Relaxed structures from a DFT study of one Cu atom on free-standing monolayer 1H-MoS2 with one Mo vacancy

They can include metastable forms and reference structures, such as a clean host or a free molecule. Learned potentials proposed many of the starting structures, and made any amorphous part.

A slab (CuMo26S54, net moment 1 μB), relaxed in r2SCAN+rVV10:
81
Lattice="14.2758 8.2421 0 -14.2758 8.2421 0 0 0 17" pbc="T T F"
S -0.013 1.984 6.732
S 12.542 7.246 6.734
S 11.079 10.077 6.734
S 4.725 4.548 6.839
S -4.778 4.597 6.792
S 1.583 4.615 6.819
S 7.887 4.555 6.819
S -1.609 4.651 6.777
S -6.36 7.33 6.833
S 3.148 7.332 6.832
S 6.302 7.304 6.814
S 9.434 7.294 6.777
S -3.184 7.359 6.814
S -0.01 7.361 6.819
S -7.97 10.063 6.85
S -4.785 10.076 6.832
S -1.585 10.103 6.839
S 1.566 10.097 6.85
S 4.738 10.069 6.833
S 7.896 10.065 6.792
S -3.214 12.79 6.82
S 6.327 12.82 6.835
S -9.535 7.315 6.908
S -11.153 10.007 6.896
S 3.164 12.826 6.908
S 0.023 12.881 6.897
S 1.543 15.582 7.073
Mo -1.611 2.785 8.274
Mo 11.048 8.228 8.275
Mo 9.504 10.986 8.322
Mo 4.725 2.732 8.417
Mo 1.523 2.781 8.358
Mo -6.347 5.487 8.377
Mo -3.192 5.517 8.355
Mo -0.018 5.522 8.361
Mo 3.157 5.502 8.391
Mo 6.315 5.48 8.383
Mo 9.475 5.48 8.361
Mo -7.919 8.239 8.415
Mo -4.768 8.246 8.384
Mo 4.741 8.232 8.384
Mo 7.893 8.231 8.355
Mo -1.598 8.259 8.383
Mo 1.567 8.254 8.393
Mo -6.374 10.984 8.393
Mo -3.196 10.983 8.391
Mo -0.013 11.01 8.418
Mo 3.171 10.965 8.415
Mo 6.341 10.979 8.378
Mo 4.785 13.711 8.442
Mo -1.656 13.758 8.359
Mo -11.082 8.182 8.529
Mo 1.639 13.732 8.53
Cu 0.298 16.299 8.958
S 11.109 10.06 9.837
S -0.038 1.852 9.879
S -4.753 4.557 9.908
S -1.61 4.575 9.889
S 1.553 4.601 9.928
S 7.905 4.579 9.939
S -6.324 7.31 9.949
S -3.18 7.327 9.933
S -0.022 7.332 9.939
S 3.154 7.33 9.947
S 6.331 7.316 9.933
S 9.499 7.333 9.89
S 12.642 7.332 9.881
S 4.774 10.047 9.95
S -4.78 10.071 9.947
S 7.943 10.063 9.908
S -3.218 12.822 9.929
S 3.117 1.85 9.983
S 4.734 4.578 9.954
S -9.421 7.295 10.01
S -7.947 10.076 9.967
S -1.608 10.079 9.955
S 1.567 10.07 9.968
S 3.238 12.737 10.01
S -0.053 12.843 9.984
S 6.385 12.787 9.96
S 1.884 15.386 10.268

A slab (CuMo26S54, net moment 3 μB), relaxed in r2SCAN+rVV10:
81
Lattice="14.2758 8.2421 0 -14.2758 8.2421 0 0 0 17" pbc="T T F"
S -3.171 1.83 6.949
S 3.169 1.83 6.949
S -7.921 4.572 6.943
S -4.758 4.579 6.942
S -1.587 4.606 6.933
S 1.586 4.607 6.933
S 4.755 4.58 6.942
S 7.919 4.572 6.943
S -9.495 7.313 6.933
S -6.34 7.323 6.941
S -3.174 7.333 6.941
S -0.001 7.339 6.944
S 3.172 7.333 6.942
S 6.337 7.324 6.942
S 9.492 7.313 6.933
S -7.932 10.071 6.942
S -4.764 10.069 6.941
S -1.589 10.076 6.943
S 1.587 10.076 6.943
S 4.762 10.07 6.943
S 7.93 10.071 6.943
S -3.197 12.807 6.934
S 3.194 12.807 6.933
S -0.001 1.855 6.971
S 12.669 7.314 6.972
S -0.001 12.825 6.951
S 1.603 15.557 6.972
Cu 0 0.005 8.501
Mo -4.763 2.748 8.499
Mo 4.76 2.748 8.499
Mo -1.605 2.801 8.499
Mo 1.603 2.801 8.499
Mo -9.505 5.487 8.5
Mo -6.339 5.494 8.499
Mo -3.174 5.505 8.499
Mo -0.001 5.51 8.499
Mo 3.172 5.505 8.5
Mo 6.337 5.493 8.5
Mo 9.503 5.487 8.5
Mo -11.049 8.231 8.499
Mo -7.923 8.237 8.499
Mo -4.759 8.242 8.499
Mo -1.59 8.249 8.5
Mo 1.588 8.248 8.501
Mo 4.758 8.242 8.501
Mo 7.92 8.237 8.5
Mo 11.047 8.231 8.499
Mo -6.35 10.984 8.499
Mo -3.182 10.984 8.5
Mo -0.001 10.987 8.501
Mo 3.18 10.984 8.501
Mo 6.348 10.984 8.5
Mo -1.625 13.694 8.5
Mo 1.623 13.695 8.5
S -3.171 1.83 10.049
S 3.169 1.83 10.049
S -0.001 1.857 10.028
S -12.671 7.315 10.027
S 12.669 7.316 10.026
S -0.001 12.825 10.05
S -7.921 4.573 10.056
S -4.757 4.58 10.057
S -1.588 4.606 10.066
S 1.586 4.606 10.066
S 4.755 4.579 10.057
S 7.919 4.572 10.056
S -9.495 7.314 10.065
S -6.34 7.324 10.057
S -3.174 7.332 10.057
S -0.001 7.339 10.056
S 3.172 7.332 10.059
S 6.338 7.323 10.059
S 9.493 7.314 10.066
S -7.932 10.07 10.056
S -4.765 10.069 10.057
S -1.589 10.075 10.057
S 1.587 10.075 10.058
S 4.763 10.07 10.059
S 7.93 10.071 10.058
S -3.197 12.807 10.067
S 3.195 12.807 10.067

A slab (CuMo26S54, net moment 1 μB), relaxed in r2SCAN+rVV10:
81
Lattice="14.2758 8.2421 0 -14.2758 8.2421 0 0 0 17" pbc="T T F"
S 0.016 1.973 6.812
S -1.702 15.48 6.809
S -3.168 1.827 6.853
S -7.939 4.583 6.92
S -4.765 4.585 6.887
S -1.593 4.646 6.865
S 1.605 4.634 6.881
S 4.752 4.57 6.914
S -6.355 7.322 6.914
S -3.179 7.343 6.901
S 3.173 7.348 6.908
S 6.326 7.322 6.9
S 9.456 7.297 6.865
S 0.003 7.359 6.901
S -7.944 10.062 6.924
S -4.777 10.061 6.909
S -1.583 10.083 6.915
S 1.589 10.09 6.923
S 4.756 10.084 6.913
S 7.922 10.075 6.886
S -6.372 12.801 6.901
S -3.212 12.774 6.881
S -9.541 7.322 6.963
S -11.1 10.034 6.951
S 0.035 12.837 6.951
S 3.163 12.843 6.963
S -12.774 7.375 7.077
Cu -0.336 0.194 8.215
Mo -4.749 2.741 8.425
Mo -1.562 2.807 8.388
Mo 1.614 2.819 8.44
Mo -3.178 5.503 8.444
Mo 0.001 5.522 8.444
Mo 7.92 8.241 8.444
Mo 11.063 8.19 8.39
Mo -4.783 13.721 8.444
Mo -1.635 13.676 8.438
Mo 4.756 2.746 8.486
Mo -9.503 5.486 8.507
Mo -6.338 5.486 8.465
Mo 3.176 5.518 8.463
Mo 6.335 5.492 8.463
Mo -7.923 8.234 8.486
Mo -4.765 8.236 8.467
Mo 4.759 8.249 8.466
Mo -1.59 8.251 8.463
Mo 1.587 8.255 8.47
Mo -6.356 10.981 8.471
Mo -3.192 10.973 8.464
Mo -0.001 10.991 8.486
Mo 3.182 10.985 8.486
Mo 6.355 10.986 8.464
Mo -11.084 8.225 8.571
Mo 1.61 13.728 8.572
S -3.13 1.807 9.941
S 0.013 1.824 9.901
S -1.57 15.564 9.896
S -7.902 4.561 10.037
S -4.743 4.557 10.003
S -1.583 4.586 9.987
S 1.58 4.617 10.016
S 4.754 4.591 10.028
S 7.92 4.578 10.018
S -6.332 7.311 10.031
S -3.173 7.321 10.015
S -0.005 7.335 10.017
S 3.175 7.341 10.026
S 6.348 7.329 10.015
S 9.511 7.319 9.987
S -7.932 10.072 10.04
S -4.771 10.063 10.027
S -1.599 10.07 10.029
S 1.586 10.074 10.039
S 4.777 10.069 10.03
S 7.957 10.07 10.003
S -3.208 12.807 10.017
S 3.155 1.855 10.051
S -9.466 7.31 10.074
S -0.029 12.823 10.051
S 3.212 12.783 10.074
S 1.729 15.484 10.191

A slab (CuMo26S54, net moment 1 μB), relaxed in r2SCAN+rVV10:
81
Lattice="14.2758 8.2421 0 -14.2758 8.2421 0 0 0 17" pbc="T T F"
S -12.54 7.245 6.795
S 3.16 1.859 6.941
S -9.456 7.31 6.914
S 1.596 10.068 6.945
S -0.028 12.817 6.927
S 3.223 12.778 6.909
S -7.893 4.559 6.954
S -4.737 4.554 6.994
S -1.58 4.586 7.009
S 1.583 4.603 6.984
S 4.761 4.586 6.966
S 7.927 4.578 6.976
S -6.324 7.31 6.962
S -3.169 7.321 6.977
S 0 7.33 6.974
S 3.18 7.333 6.965
S 6.353 7.326 6.978
S 9.516 7.32 7.009
S -7.923 10.071 6.952
S -4.763 10.065 6.966
S -1.594 10.068 6.961
S 4.786 10.064 6.959
S 7.965 10.069 6.994
S -3.2 12.809 6.98
S -3.123 1.805 7.07
S 0.006 1.817 7.103
S -1.561 15.574 7.119
Mo -11.085 8.222 8.415
Mo 1.615 13.731 8.406
Mo -9.496 5.483 8.48
Mo -6.333 5.486 8.529
Mo 3.18 5.512 8.529
Mo 6.341 5.49 8.531
Mo -7.915 8.234 8.505
Mo -4.759 8.238 8.526
Mo -1.584 8.249 8.528
Mo 4.764 8.245 8.525
Mo 1.592 8.252 8.519
Mo -9.512 10.982 8.507
Mo -6.35 10.981 8.523
Mo -3.183 10.975 8.528
Mo 0.011 10.989 8.497
Mo 3.188 10.981 8.5
Mo 6.359 10.985 8.528
Mo -1.613 13.675 8.544
Mo -4.746 2.741 8.575
Mo -1.557 2.819 8.62
Mo 1.625 2.802 8.559
Mo -3.173 5.506 8.551
Mo 0.004 5.521 8.551
Mo 7.923 8.239 8.551
Mo 11.059 8.183 8.62
Mo -4.777 13.722 8.551
Cu -0.362 0.221 8.793
S 1.483 15.624 9.881
S -9.537 7.32 10.025
S -11.093 10.034 10.047
S 0.04 12.834 10.033
S 3.166 12.843 10.02
S -7.936 4.582 10.071
S -4.762 4.588 10.11
S 1.61 4.626 10.11
S 4.757 4.565 10.079
S -1.59 4.66 10.137
S -6.35 7.322 10.079
S -3.173 7.348 10.093
S 3.177 7.344 10.082
S 6.327 7.32 10.094
S 9.45 7.292 10.136
S 0.01 7.36 10.091
S -7.936 10.059 10.07
S -4.768 10.063 10.084
S -1.571 10.084 10.074
S 1.596 10.089 10.064
S 4.759 10.082 10.076
S 7.923 10.074 10.109
S -6.366 12.799 10.094
S -3.195 12.782 10.106
S -3.166 1.829 10.151
S 0.011 1.996 10.204
S -1.714 15.483 10.205

A slab (CuMo26S54, net moment 1 μB), relaxed in r2SCAN+rVV10:
81
Lattice="14.2758 8.2421 0 -14.2758 8.2421 0 0 0 17" pbc="T T F"
S -0.001 2 6.795
S -1.599 4.639 6.913
S 1.602 4.643 6.909
S 4.763 4.59 6.944
S 11.089 10.048 6.941
S -11.082 10.052 6.926
S -7.924 4.575 6.975
S -4.756 4.587 6.95
S -9.488 7.308 6.977
S -6.331 7.326 6.964
S 6.34 7.329 6.964
S 9.502 7.311 6.984
S -3.165 7.352 6.96
S 0.003 7.369 6.953
S 3.171 7.354 6.958
S -7.918 10.07 6.96
S -4.752 10.079 6.976
S -1.571 10.104 6.992
S 1.578 10.105 6.992
S 4.759 10.081 6.977
S 7.928 10.071 6.965
S -6.344 12.819 6.973
S -3.177 12.824 7.008
S 3.183 12.823 7.007
S -12.704 7.345 7.119
S 12.702 7.339 7.102
S 0.002 12.877 7.068
Mo -1.575 2.773 8.415
Mo 1.581 2.773 8.405
Mo -4.751 2.755 8.506
Mo 4.758 2.756 8.496
Mo -9.491 5.485 8.549
Mo -6.331 5.494 8.521
Mo -3.17 5.512 8.504
Mo 0.003 5.518 8.479
Mo 3.176 5.512 8.499
Mo 6.337 5.494 8.518
Mo -11.032 8.249 8.543
Mo -7.909 8.24 8.526
Mo -4.751 8.244 8.524
Mo 4.757 8.244 8.524
Mo 7.916 8.24 8.529
Mo -1.581 8.256 8.527
Mo 1.587 8.257 8.526
Mo -6.348 10.988 8.527
Mo -3.177 10.983 8.549
Mo 3.183 10.984 8.55
Mo 6.354 10.988 8.53
Mo 9.497 5.485 8.551
Mo 11.041 8.248 8.559
Mo 0.003 11.003 8.574
Mo -1.658 13.725 8.621
Mo 1.663 13.728 8.617
Cu -0.007 16.059 8.796
S 0.006 1.713 9.881
S -3.139 1.86 10.046
S 3.145 1.859 10.031
S -1.566 4.565 10.024
S 1.574 4.561 10.019
S -7.898 4.571 10.092
S -4.739 4.582 10.069
S 4.744 4.58 10.063
S 7.901 4.57 10.09
S -9.468 7.326 10.104
S -6.327 7.323 10.082
S -3.162 7.324 10.077
S 0.004 7.319 10.07
S 3.168 7.322 10.075
S 6.331 7.321 10.082
S 9.468 7.323 10.109
S -7.943 10.081 10.072
S -4.772 10.061 10.091
S -1.588 10.066 10.108
S 1.594 10.066 10.108
S 4.776 10.062 10.092
S 7.947 10.079 10.078
S -3.236 12.776 10.136
S 0.004 12.828 10.149
S 3.24 12.78 10.134
S -12.545 7.257 10.205
S 12.546 7.252 10.205

A slab (CuMo26S54, net moment 1 μB), relaxed in r2SCAN+rVV10:
81
Lattice="14.2758 8.2421 0 -14.2758 8.2421 0 0 0 17" pbc="T T F"
S -0.009 1.98 6.8
S 1.724 15.474 6.796
S -4.756 4.558 6.927
S -1.609 4.615 6.896
S 4.763 4.584 6.892
S 1.59 4.652 6.866
S -9.445 7.287 6.864
S -6.325 7.314 6.908
S -3.176 7.337 6.918
S 3.176 7.342 6.908
S 6.352 7.319 6.925
S -0.008 7.353 6.908
S -11.109 10.067 6.851
S -7.921 10.07 6.891
S -4.759 10.078 6.922
S -1.597 10.083 6.931
S 1.575 10.079 6.922
S 4.772 10.059 6.919
S 7.939 10.055 6.937
S -6.339 12.822 6.93
S 3.202 12.774 6.891
S 6.37 12.793 6.91
S 9.54 7.319 6.981
S 11.095 10.03 6.969
S -3.168 12.839 6.976
S -0.039 12.829 6.954
S 12.788 7.384 7.118
Cu -13.902 8.442 8.21
Mo 1.557 2.812 8.383
Mo -11.055 8.178 8.381
Mo -7.92 8.235 8.45
Mo -9.528 10.979 8.426
Mo 1.614 13.674 8.441
Mo 4.78 13.718 8.449
Mo -1.626 2.799 8.457
Mo -6.339 5.486 8.473
Mo -3.179 5.509 8.474
Mo -0.002 5.516 8.45
Mo 3.174 5.501 8.45
Mo 6.334 5.482 8.474
Mo -4.761 8.242 8.475
Mo -1.59 8.248 8.479
Mo 1.585 8.245 8.47
Mo 4.759 8.234 8.476
Mo 7.916 8.23 8.501
Mo -6.358 10.981 8.472
Mo -3.187 10.977 8.496
Mo -0.009 10.986 8.494
Mo 3.184 10.972 8.471
Mo 6.351 10.977 8.482
Mo 9.512 10.978 8.504
Mo -4.779 13.722 8.521
Mo 11.085 8.218 8.596
Mo -1.612 13.728 8.585
S -0.007 1.807 9.885
S -11.151 10.041 9.932
S 1.571 15.568 9.896
S 4.738 4.55 10.008
S -4.759 4.586 10.04
S -1.582 4.607 10.022
S 1.581 4.581 9.993
S -9.513 7.315 9.992
S -6.351 7.323 10.024
S -3.177 7.332 10.035
S 0.002 7.328 10.025
S 3.168 7.317 10.023
S 6.323 7.305 10.042
S -7.963 10.065 10.007
S -4.782 10.061 10.04
S -1.592 10.066 10.05
S 1.592 10.066 10.035
S 4.761 10.062 10.036
S -6.381 12.795 10.047
S 3.196 12.81 10.016
S 6.349 12.817 10.027
S -3.162 1.855 10.075
S 9.455 7.302 10.092
S 7.921 10.066 10.056
S -3.216 12.774 10.087
S 0.031 12.816 10.059
S -1.73 15.478 10.204
